Relaxed structures from a DFT study of these cases:
- an O vacancy with added 2 F near the interface of amorphous HfO2 on amorphous InGa3Zn2O8
- an O vacancy near the interface of amorphous HfO2 on amorphous InGa3Zn2O8

They can include metastable forms and reference structures, such as a clean host or a free molecule. Learned potentials proposed many of the starting structures, and made any amorphous part.

A periodic cell (F2Ga30Hf40In10O159Zn20), relaxed in r2SCAN:
261
Lattice="11 0 0 0 11 0 0 0 25.96" pbc="T T T"
Ga 0.842 4.843 0.188
O 0.575 1.309 0.315
Ga 1.805 9.316 0.542
O 4.318 0.005 0.625
O 4.497 5.737 0.736
O 0.555 7.988 0.742
O 3.466 8.459 0.886
Zn 4.774 1.902 0.983
In 9.68 2.447 1.049
O 10.246 5.816 0.956
O 7.653 9.97 1.303
Zn 7.257 0.859 1.693
O 1.812 5.507 1.673
O 7.147 5.817 1.695
Zn 7.065 7.971 1.757
In 9.742 9.841 1.77
O 0.964 10.348 1.869
Ga 1.367 1.271 2.041
Ga 4.494 9.768 2.042
O 3.124 2.026 2.125
O 6.284 2.631 2.113
Zn 5.674 4.563 2.118
Ga 0.497 6.78 2.242
O 0.572 3.056 2.272
O 9.004 7.766 2.282
O 9.288 0.896 2.448
Ga 8.848 5.701 2.519
In 3.46 6.766 2.503
Zn 2.561 3.847 2.591
O 9.025 3.779 2.703
O 5.246 8.076 2.826
O 5.736 0.066 2.975
O 1.71 7.895 3.049
O 3.249 10.215 3.312
O 4.163 4.842 3.352
O 10.574 5.862 3.586
Zn 4.006 0.974 3.652
Zn 7.553 2.88 3.66
Ga 10.889 4.04 3.703
Ga 1.459 9.673 3.68
O 10.277 9.64 3.864
O 1.117 0.824 3.956
O 8.077 6.143 4.264
Ga 6.786 10.769 4.435
In 10.041 0.717 4.5
O 1.827 4.065 4.549
In 9.126 7.959 4.489
O 7.211 9.009 4.62
Ga 5.6 8.013 4.652
O 3.229 6.747 4.845
O 7.998 1.151 4.897
O 6.466 3.715 4.976
O 10.386 2.889 5.057
Ga 3.396 4.982 5.144
O 3.74 1.886 5.257
In 1.741 2.139 5.487
O 1.464 9.226 5.479
Ga 7.107 5.298 5.552
O 4.367 8.913 5.734
O 5.854 6.628 5.807
O 5.96 0.325 5.971
Ga 2.684 8.022 6.025
Zn 5.095 2.889 6.136
O 10.47 0.251 6.493
O 9.709 7.894 6.466
Zn 0.041 9.354 6.74
Ga 7.516 1.182 6.811
Ga 10.31 3.39 6.843
O 3.99 4.45 6.823
Ga 4.777 10.297 6.865
O 7.981 5.1 7.172
O 0.955 2.645 7.306
O 10.541 5.138 7.255
Zn 5.675 7.503 7.492
O 9.011 2.308 7.606
O 6.325 2.407 7.562
Ga 9.132 6.555 7.599
F 2.893 9.844 7.598
O 2.067 7.387 7.666
F 4.055 0.796 7.817
O 8.105 10.839 8.019
O 5.715 9.386 8.112
Zn 0.929 5.902 8.232
Ga 9.908 0.408 8.277
O 7.53 7.435 8.373
O 0.088 9.902 8.639
In 7.668 3.64 8.706
Ga 4.17 4.776 8.743
Ga 7.484 9.266 8.845
O 4.54 6.707 8.883
Zn 1.729 2.696 8.965
Zn 5.355 1.859 9.187
O 3.714 2.999 9.239
O 10.218 6.832 9.199
Ga 3.098 10.674 9.253
Ga 2.83 7.463 9.412
O 5.973 4.653 9.556
O 2.375 5.505 9.57
O 1.888 0.835 9.867
Ga 10.713 8.657 9.927
O 9.85 1.072 10.065
O 3.502 9.085 10.1
O 7.024 2.084 10.19
In 6.345 6.638 10.2
O 8.955 9.264 10.172
O 4.535 0.471 10.349
O 8.863 4.148 10.447
O 6.495 8.852 10.517
O 1.274 7.792 10.556
Ga 9.562 5.866 10.686
O 1.201 3.18 10.758
Zn 0.435 0.339 11.011
Ga 8.254 0.96 11.006
Ga 4.995 9.774 11.007
In 3.199 2.101 11.217
O 8.149 6.808 11.271
Ga 1.871 4.899 11.351
Zn 7.301 3.525 11.638
O 3.551 4.105 11.725
O 10.989 5.295 11.688
Ga 8.029 8.786 11.727
O 5.131 6.804 11.94
O 0.098 9.593 11.863
In 10.331 3.1 12.018
O 7.673 10.694 12.207
O 8.383 2.099 12.518
Ga 4.746 5.152 12.539
Ga 1.139 8.049 12.452
O 0.082 1.253 12.753
O 2.128 6.329 12.79
O 4.99 9.696 12.774
O 2.938 0.964 12.91
O 6.231 4.182 12.99
O 1.288 3.663 13.381
O 10.659 7.396 13.43
Zn 5.851 8.027 13.357
O 7.736 8.281 13.442
Zn 10.401 10.428 13.446
Zn 3.473 10.224 13.702
O 9.712 4.189 13.795
Hf 0.276 5.49 13.856
O 2.192 8.655 13.976
Hf 7.414 0.767 14.09
Hf 1.599 1.88 14.114
O 4.3 5.277 14.386
Zn 9.018 7.461 14.6
O 5.744 2.02 14.691
Hf 3.185 6.953 14.71
O 8.957 10.679 14.722
Hf 5.711 4.012 15.044
O 4.937 7.935 15.039
O 0.565 10.799 15.031
O 8.479 2.127 15.335
O 1.675 5.697 15.355
O 6.159 10.624 15.351
O 3.069 2.461 15.496
O 7.307 5.057 15.586
O 10.075 5.948 15.601
O 3.288 10.608 15.587
O 0.439 2.168 15.771
Hf 9.11 4.089 15.78
Hf 9.954 0.854 16.103
Hf 4.626 1.002 16.126
O 7.949 7.88 16.187
Hf 1.556 9.478 16.191
Hf 6.177 8.871 16.487
O 2.701 7.71 16.595
O 10.985 8.107 16.693
O 5.397 3.936 17.032
O 10.955 4.116 17.03
Hf 1.84 2.997 17.144
Hf 0.676 6.199 17.068
O 10.146 10.384 17.492
O 5.95 1.21 17.635
O 5.474 7.184 17.593
O 8.438 4.271 17.703
Hf 6.849 5.626 17.804
Hf 9.141 8.497 17.755
O 9.514 1.826 17.881
O 3.494 1.877 17.897
O 7.507 9.707 17.939
O 2.122 10.105 17.923
O 2.178 4.839 18.002
O 4.944 9.712 17.976
Hf 3.68 8.079 18.449
O 1.042 1.805 18.567
O 8.239 6.844 18.683
Hf 5.272 2.848 18.809
Hf 10.052 3.646 18.879
O 10.745 5.769 18.89
O 1.651 7.521 18.982
Hf 6.402 10.948 19.246
Hf 10.062 0.417 19.256
Hf 2.663 0.52 19.331
O 6.072 4.769 19.421
O 10.135 8.45 19.549
O 3.824 6.454 19.683
O 6.912 2.095 19.8
Hf 1.773 5.63 19.917
O 4.618 0.939 20.006
O 3.239 9.418 20.104
O 8.358 10.819 20.138
O 8.846 4.523 20.242
O 0.767 10.801 20.184
O 0.714 3.914 20.313
O 4.171 3.449 20.429
Hf 9.46 6.496 20.436
O 9.84 2.089 20.457
Hf 0.971 8.781 20.517
O 6.137 9.754 20.959
O 2.347 1.625 21.131
Hf 4.728 5.32 21.183
Hf 7.615 3.259 21.275
O 0.406 6.795 21.258
O 8.049 7.684 21.302
Hf 0.538 2.308 21.521
O 2.644 5.585 21.747
Hf 8.112 9.624 21.809
Hf 4.36 9.044 21.868
O 10.271 9.484 21.925
Hf 4.196 2.011 21.998
O 6.629 4.894 21.978
O 5.292 7.178 22.013
O 2.27 8.437 22.165
O 9.134 5.709 22.439
O 6.211 2.141 22.487
O 4.193 10.963 22.512
O 4.227 3.972 22.901
Hf 7.234 6.667 22.927
O 8.672 2.829 22.951
O 0.442 3.489 23.118
Hf 1.611 6.754 23.074
O 0.426 0.933 23.209
O 7.232 8.684 23.496
O 8.672 10.759 23.489
Hf 10.661 10.152 23.739
Hf 9.614 4.402 23.889
O 0.271 8.185 23.936
O 3.148 1.717 24.017
O 4.289 8.919 24.008
Hf 7.083 2.187 24.386
O 3.091 6.358 24.398
O 0.296 5.783 24.513
O 5.78 5.94 24.454
Hf 3.897 10.855 24.545
O 6.062 0.305 24.638
Hf 1.243 2.196 24.635
O 8.476 6.468 24.708
Hf 4.122 4.476 24.786
O 1.913 10.256 24.937
O 8.036 3.872 25.128
Hf 7.478 9.963 25.133
O 5.409 2.998 25.392
Hf 10.158 7.346 25.382
Hf 4.626 7.442 25.351
O 10.652 3.497 25.512
O 2.309 3.822 25.476
O 9.583 9.4 25.509
Zn 7.156 5.438 25.799
O 8.194 1.245 25.857
O 6.297 8.364 25.938

A periodic cell (F2Ga30Hf40In10O159Zn20), relaxed in r2SCAN:
261
Lattice="11 0 0 0 11 0 0 0 25.96" pbc="T T T"
Ga 0.829 4.855 0.185
O 0.55 1.287 0.31
Ga 1.809 9.326 0.569
O 4.333 10.995 0.62
O 4.505 5.742 0.706
O 0.544 8.013 0.783
O 3.469 8.461 0.904
Zn 4.771 1.895 0.976
O 10.245 5.839 0.954
In 9.689 2.441 1.056
O 7.667 9.977 1.308
Zn 7.267 0.863 1.697
O 1.807 5.514 1.668
O 7.159 5.84 1.697
Zn 7.066 7.98 1.763
In 9.751 9.853 1.806
O 0.973 10.348 1.915
Ga 1.355 1.257 2.047
Zn 5.69 4.55 2.048
O 3.104 2.005 2.082
O 6.288 2.624 2.116
Ga 4.484 9.779 2.055
O 0.554 3.032 2.261
Ga 0.524 6.798 2.271
O 9.005 7.796 2.313
O 9.28 0.908 2.488
Zn 2.536 3.819 2.547
Ga 8.874 5.716 2.514
In 3.473 6.733 2.514
O 9.027 3.798 2.656
O 5.231 8.075 2.859
O 5.741 0.074 2.961
O 1.755 7.914 3.08
O 4.166 4.804 3.249
O 3.278 10.281 3.339
Zn 7.595 2.903 3.627
O 10.587 5.856 3.579
Zn 4.055 1.065 3.679
Ga 10.914 4.019 3.725
Ga 1.517 9.697 3.749
O 10.268 9.664 3.929
O 1.109 0.823 3.997
O 8.11 6.163 4.271
Ga 6.743 10.739 4.434
O 1.714 3.989 4.544
In 9.112 7.986 4.515
In 10.052 0.736 4.559
Ga 5.583 7.956 4.679
O 7.163 8.994 4.69
O 3.189 6.524 4.834
O 3.852 2.547 4.897
O 7.993 1.042 4.953
O 10.228 2.905 5.041
O 6.643 3.673 5.054
Ga 3.423 4.715 5.058
In 1.922 2.029 5.529
O 1.457 9.094 5.525
Ga 7.181 5.307 5.572
F 3.104 0.227 5.848
O 5.873 6.571 5.813
O 4.293 8.726 5.84
O 5.798 0.387 5.9
Ga 2.622 7.79 5.974
Zn 5.2 2.957 6.163
O 9.69 7.913 6.511
O 10.521 0.198 6.601
Ga 4.602 10.306 6.747
Ga 7.401 1.11 6.77
Ga 10.374 3.417 6.799
O 4.014 4.438 6.847
Zn 0.031 9.316 6.766
O 8.022 5.096 7.211
O 0.987 2.586 7.287
O 10.584 5.151 7.261
Zn 5.599 7.536 7.457
O 6.287 2.324 7.603
O 9.038 2.342 7.588
Ga 9.14 6.562 7.639
O 2.085 7.414 7.722
O 5.735 9.445 7.945
O 8.091 10.861 7.985
F 3.523 0.073 8.114
Ga 9.797 0.658 8.222
Zn 0.954 5.884 8.279
O 7.509 7.43 8.349
In 7.676 3.625 8.697
Ga 4.183 4.682 8.733
O 0.512 9.742 8.708
Ga 7.445 9.268 8.774
O 4.559 6.642 8.867
Zn 1.724 2.599 8.997
Zn 5.362 1.73 9.195
O 3.709 2.883 9.181
O 10.252 6.832 9.227
Ga 2.226 10.226 9.197
Ga 2.878 7.327 9.469
O 5.974 4.591 9.571
O 2.387 5.432 9.609
O 3.47 9.075 9.844
O 1.893 0.77 10.05
O 9.853 1.005 10.046
Ga 10.734 8.618 10.01
O 7.104 2.082 10.123
In 6.349 6.614 10.147
O 8.983 9.268 10.088
O 6.457 8.888 10.435
O 8.861 4.152 10.457
O 4.791 0.61 10.598
O 1.335 7.778 10.624
O 1.109 3.137 10.739
Ga 9.562 5.86 10.703
Ga 4.897 9.818 10.836
Ga 8.239 0.936 11.004
Zn 0.389 0.42 11.157
In 3.304 1.964 11.217
O 8.145 6.836 11.215
Ga 1.847 4.777 11.412
Zn 7.246 3.497 11.586
O 3.543 3.994 11.719
O 10.984 5.309 11.711
Ga 7.988 8.796 11.661
O 5.108 6.715 11.857
O 0.086 9.577 11.869
In 10.276 3.123 12.034
O 7.695 10.665 12.202
O 8.341 2.09 12.507
Ga 4.726 5.087 12.509
Ga 1.153 8.019 12.503
O 4.741 9.466 12.58
O 10.98 1.273 12.847
O 2.132 6.3 12.832
O 2.863 0.916 12.944
O 6.235 4.16 12.977
O 1.285 3.687 13.336
Zn 5.788 7.985 13.264
O 10.629 7.396 13.437
O 7.675 8.255 13.377
Zn 10.377 10.363 13.487
Zn 3.481 10.2 13.705
O 9.706 4.186 13.812
Hf 0.264 5.497 13.88
O 2.149 8.622 14.042
Hf 7.417 0.78 14.092
Hf 1.577 1.907 14.109
O 4.299 5.247 14.363
Zn 8.957 7.449 14.56
O 5.737 2.019 14.689
Hf 3.186 6.919 14.723
O 8.93 10.661 14.743
Hf 5.729 4.012 15.036
O 4.939 7.915 15
O 0.548 10.784 15.049
O 8.471 2.122 15.334
O 6.129 10.612 15.296
O 1.669 5.66 15.377
O 3.046 2.449 15.494
O 7.319 5.058 15.587
O 10.069 5.945 15.615
O 3.299 10.581 15.584
O 0.419 2.18 15.764
Hf 9.12 4.081 15.805
Hf 9.949 0.846 16.105
Hf 4.611 0.999 16.118
O 7.946 7.886 16.162
Hf 1.559 9.458 16.183
Hf 6.165 8.863 16.455
O 2.701 7.68 16.608
O 10.988 8.103 16.701
O 5.396 3.933 17.023
O 10.951 4.113 17.049
Hf 1.831 2.994 17.15
Hf 0.677 6.2 17.083
O 10.132 10.38 17.496
O 5.945 1.204 17.617
O 5.472 7.179 17.572
O 8.43 4.263 17.715
Hf 9.133 8.494 17.745
Hf 6.843 5.622 17.802
O 9.514 1.827 17.878
O 3.49 1.873 17.891
O 7.496 9.702 17.914
O 2.127 10.094 17.919
O 2.177 4.829 18.015
O 4.942 9.704 17.957
Hf 3.68 8.075 18.449
O 1.038 1.793 18.563
O 8.235 6.843 18.675
Hf 5.269 2.842 18.804
Hf 10.049 3.643 18.894
O 10.743 5.765 18.9
O 1.648 7.514 18.988
Hf 6.399 10.94 19.23
Hf 10.063 0.415 19.254
Hf 2.663 0.51 19.326
O 6.069 4.764 19.417
O 10.13 8.447 19.544
O 3.825 6.449 19.68
O 6.91 2.093 19.792
Hf 1.771 5.625 19.925
O 4.618 0.936 19.994
O 3.242 9.418 20.101
O 8.355 10.811 20.124
O 0.766 10.798 20.186
O 0.714 3.907 20.319
O 8.844 4.525 20.252
O 4.173 3.446 20.429
Hf 9.455 6.501 20.439
O 9.841 2.084 20.458
Hf 0.964 8.779 20.517
O 6.134 9.756 20.948
O 2.349 1.62 21.127
Hf 4.728 5.321 21.185
Hf 7.605 3.259 21.274
O 0.4 6.795 21.264
O 8.044 7.692 21.3
Hf 0.539 2.297 21.525
O 2.644 5.59 21.751
Hf 8.107 9.63 21.808
Hf 4.361 9.05 21.866
O 10.266 9.48 21.931
Hf 4.192 2.015 22.001
O 6.629 4.9 21.975
O 5.289 7.184 22.005
O 2.268 8.443 22.16
O 9.129 5.72 22.447
O 6.209 2.146 22.488
O 4.198 10.969 22.512
O 8.674 2.828 22.943
O 4.228 3.976 22.902
Hf 7.229 6.677 22.929
O 0.444 3.483 23.119
Hf 1.612 6.764 23.077
O 0.433 0.93 23.213
O 7.214 8.7 23.49
O 8.672 10.764 23.489
Hf 10.658 10.156 23.746
Hf 9.621 4.402 23.878
O 3.145 1.72 24.019
O 0.291 8.199 23.955
O 4.285 8.924 24.005
Hf 7.083 2.2 24.388
O 5.784 5.96 24.444
O 3.089 6.366 24.399
O 0.291 5.792 24.51
Hf 3.899 10.859 24.548
O 6.069 0.316 24.642
Hf 1.24 2.194 24.646
O 8.473 6.523 24.711
Hf 4.117 4.487 24.789
O 1.925 10.264 24.964
O 8.022 3.907 25.096
Hf 7.481 9.968 25.136
O 5.408 3.009 25.399
Hf 10.165 7.36 25.394
Hf 4.626 7.454 25.353
O 10.648 3.502 25.512
O 2.303 3.829 25.479
O 9.585 9.411 25.514
Zn 7.169 5.476 25.794
O 8.197 1.268 25.861
O 6.294 8.376 25.949

A periodic cell (F2Ga30Hf40In10O159Zn20), relaxed in HSE06:
261
Lattice="11 0 0 0 11 0 0 0 25.96" pbc="T T T"
Ga 0.837 4.843 0.152
O 0.595 1.312 0.361
O 4.312 0.004 0.638
Ga 1.786 9.32 0.56
O 4.493 5.753 0.738
O 0.524 8.007 0.763
O 10.236 5.827 0.944
O 3.454 8.472 0.878
Zn 4.755 1.898 1.006
In 9.717 2.425 1.08
O 7.655 9.981 1.285
O 1.802 5.48 1.643
Zn 7.26 0.861 1.679
O 7.153 5.801 1.703
Zn 7.041 7.968 1.773
In 9.712 9.836 1.798
O 0.942 10.332 1.915
Ga 1.368 1.245 2.096
O 6.28 2.617 2.124
Zn 5.681 4.551 2.123
Ga 4.472 9.77 2.056
O 3.116 2.004 2.174
Ga 0.512 6.758 2.227
O 0.573 3.018 2.325
O 8.972 7.772 2.309
O 9.282 0.9 2.484
Ga 8.861 5.711 2.519
In 3.471 6.739 2.467
Zn 2.534 3.833 2.608
O 9.039 3.778 2.711
O 5.21 8.076 2.844
O 5.722 0.055 2.985
O 1.748 7.863 3.009
O 4.149 4.828 3.336
O 3.233 10.209 3.339
O 10.597 5.844 3.565
Zn 4.005 0.962 3.707
Zn 7.561 2.864 3.653
Ga 10.861 4.025 3.71
Ga 1.467 9.623 3.684
O 10.187 9.655 3.896
O 1.101 0.803 4.025
O 8.135 6.122 4.277
In 10.037 0.705 4.549
In 9.056 7.981 4.515
Ga 6.749 10.737 4.451
O 1.832 4.062 4.581
O 7.134 8.976 4.631
Ga 5.499 7.998 4.688
O 3.291 6.745 4.84
O 7.993 1.089 4.941
O 6.484 3.705 4.971
O 10.389 2.9 5.096
Ga 3.408 4.975 5.135
O 3.734 1.892 5.306
O 1.317 9.016 5.417
In 1.748 2.144 5.518
Ga 7.143 5.281 5.537
O 5.88 6.594 5.785
O 4.298 8.911 5.794
O 5.888 0.317 5.959
Ga 2.66 7.985 6.011
Zn 5.096 2.91 6.158
O 9.635 7.926 6.505
O 10.502 0.218 6.579
Ga 7.415 1.143 6.8
O 4.003 4.475 6.822
Zn 10.986 9.33 6.751
Ga 10.364 3.458 6.863
Ga 4.764 10.275 6.943
O 8.052 5.088 7.14
F 2.655 10.382 7.144
O 0.963 2.627 7.344
O 10.601 5.191 7.312
Zn 5.761 7.401 7.492
O 6.351 2.433 7.558
O 9.062 2.358 7.608
Ga 9.174 6.551 7.639
O 2.118 7.466 7.711
O 5.901 9.267 7.915
O 8.107 10.878 8.019
F 4.335 0.569 8.165
Ga 9.818 0.658 8.23
Zn 0.97 5.97 8.322
O 7.594 7.359 8.451
In 7.696 3.674 8.684
O 0.425 9.788 8.707
Ga 4.208 4.748 8.755
Ga 7.531 9.238 8.825
O 4.587 6.669 8.893
Ga 2.211 10.294 8.93
Zn 1.807 2.646 8.998
O 3.753 2.992 9.229
Zn 5.425 1.835 9.253
O 10.295 6.883 9.261
Ga 2.926 7.43 9.449
O 6.016 4.647 9.56
O 2.41 5.501 9.621
O 3.526 9.228 9.626
O 1.995 0.784 9.921
Ga 10.772 8.668 10.046
O 9.901 1.009 10.05
O 7.179 2.13 10.111
O 8.995 9.278 10.136
In 6.381 6.632 10.216
O 8.885 4.21 10.444
O 6.449 8.928 10.462
O 1.43 7.866 10.626
Ga 9.583 5.907 10.72
O 4.918 0.715 10.788
O 1.151 3.138 10.754
Ga 4.867 9.901 10.803
Ga 8.289 0.972 11.003
Zn 0.501 0.454 11.098
In 3.337 1.982 11.223
O 8.173 6.87 11.273
Ga 1.872 4.803 11.389
Zn 7.306 3.53 11.598
O 0.017 5.324 11.701
Ga 7.971 8.841 11.687
O 3.534 4 11.766
O 5.131 6.682 11.878
O 0.135 9.61 11.858
In 10.322 3.149 12.041
O 7.713 10.717 12.207
O 8.399 2.12 12.503
Ga 4.74 5.069 12.536
Ga 1.179 8.043 12.509
O 4.552 9.354 12.477
O 0.03 1.288 12.8
O 2.141 6.327 12.847
O 2.84 0.928 12.925
O 6.245 4.138 12.99
Zn 5.745 8.026 13.236
O 1.275 3.704 13.357
O 10.626 7.41 13.405
O 7.629 8.31 13.391
Zn 10.417 10.434 13.458
Zn 3.46 10.217 13.684
O 9.715 4.22 13.803
Hf 0.28 5.521 13.873
Hf 7.439 0.805 14.09
Hf 1.585 1.925 14.11
O 2.124 8.624 14.086
O 4.323 5.255 14.385
Zn 8.954 7.487 14.524
O 5.754 2.027 14.708
Hf 3.194 6.924 14.729
O 8.958 10.694 14.724
Hf 5.75 4.017 15.049
O 4.938 7.935 14.995
O 0.563 10.803 15.06
O 8.496 2.139 15.335
O 6.147 10.622 15.285
O 1.68 5.672 15.379
O 3.052 2.444 15.497
O 7.333 5.062 15.603
O 10.096 5.953 15.613
O 3.315 10.587 15.568
O 0.424 2.192 15.761
Hf 9.144 4.1 15.799
Hf 9.963 0.852 16.109
Hf 4.624 0.996 16.114
O 7.972 7.902 16.152
Hf 1.574 9.455 16.172
Hf 6.18 8.858 16.443
O 2.714 7.678 16.614
O 0.006 8.105 16.713
O 5.421 3.934 17.037
Hf 1.84 2.989 17.148
O 10.961 4.112 17.054
Hf 0.686 6.195 17.082
O 10.127 10.378 17.495
O 5.948 1.194 17.623
O 5.498 7.171 17.563
O 8.451 4.264 17.713
Hf 9.143 8.488 17.742
Hf 6.852 5.602 17.813
O 9.529 1.821 17.887
O 3.502 1.874 17.887
O 7.502 9.689 17.912
O 2.161 10.08 17.911
O 2.177 4.824 18.014
O 4.96 9.686 17.951
Hf 3.692 8.066 18.445
O 1.058 1.778 18.552
O 8.248 6.835 18.675
Hf 5.275 2.825 18.808
Hf 10.059 3.635 18.896
O 10.758 5.754 18.911
O 1.661 7.504 18.995
Hf 6.398 10.92 19.221
Hf 10.065 0.404 19.254
Hf 2.666 0.5 19.314
O 6.088 4.737 19.433
O 10.136 8.43 19.547
O 3.833 6.428 19.67
O 6.906 2.077 19.805
Hf 1.774 5.615 19.921
O 4.617 0.924 19.99
O 3.257 9.399 20.101
O 8.355 10.796 20.118
O 0.775 10.778 20.167
O 0.725 3.892 20.324
O 8.857 4.51 20.262
O 4.184 3.433 20.434
Hf 9.459 6.492 20.436
O 9.871 2.066 20.452
Hf 0.968 8.765 20.51
O 6.136 9.743 20.94
O 2.353 1.598 21.129
Hf 4.721 5.313 21.184
Hf 7.581 3.268 21.271
O 0.404 6.787 21.267
O 8.053 7.678 21.313
Hf 0.552 2.284 21.527
O 2.646 5.59 21.748
Hf 8.101 9.618 21.798
Hf 4.366 9.045 21.866
O 10.263 9.481 21.922
Hf 4.196 1.997 21.996
O 6.614 4.903 21.985
O 5.279 7.175 22.006
O 2.269 8.436 22.155
O 6.206 2.15 22.501
O 9.117 5.708 22.463
O 4.216 10.959 22.525
O 8.667 2.813 22.923
O 4.214 3.957 22.901
Hf 7.218 6.672 22.932
O 0.446 3.456 23.131
Hf 1.613 6.765 23.069
O 0.422 0.92 23.226
O 7.176 8.701 23.469
O 8.663 10.735 23.489
Hf 10.648 10.142 23.735
Hf 9.628 4.366 23.855
O 0.286 8.191 23.946
O 3.142 1.699 24.02
O 4.269 8.92 24.009
Hf 7.077 2.208 24.397
O 3.078 6.353 24.408
O 0.281 5.78 24.498
O 5.759 5.947 24.455
Hf 3.902 10.851 24.558
O 6.075 0.313 24.672
Hf 1.247 2.171 24.657
O 8.438 6.575 24.719
Hf 4.118 4.479 24.775
O 8.008 3.932 25.044
O 1.917 10.275 24.972
Hf 7.471 9.937 25.119
Hf 4.61 7.448 25.35
O 5.396 3.007 25.411
Hf 10.156 7.346 25.377
O 10.641 3.488 25.524
O 2.303 3.812 25.46
O 9.578 9.401 25.509
Zn 7.169 5.482 25.793
O 8.212 1.32 25.875
O 6.281 8.361 25.949
